Relaxed crystal structures

Sr6GaN5 (P63/mcm), relaxed in r2SCAN:
{"group": "P6_3/mcm", "cell": {"a": 6.671, "c": 12.989}, "sites": [["Sr", "12k", 0.4077, 0, 0.1241], ["Ga", "2a", 0, 0, 0.25], ["N", "4d", "1/3", "2/3", 0], ["N", "6g", 0.7161, 0, 0.25]]}

Sr2GaN (Pnma), relaxed in r2SCAN:
{"group": "Pnma", "cell": {"a": 7.31, "b": 5.341, "c": 10.054}, "sites": [["Sr", "4c", 0.0466, 0.25, 0.2122], ["Sr", "4c", 0.1474, 0.25, 0.5737], ["Ga", "4c", 0.2054, 0.25, 0.9135], ["N", "4c", 0.347, 0.25, 0.075]]}
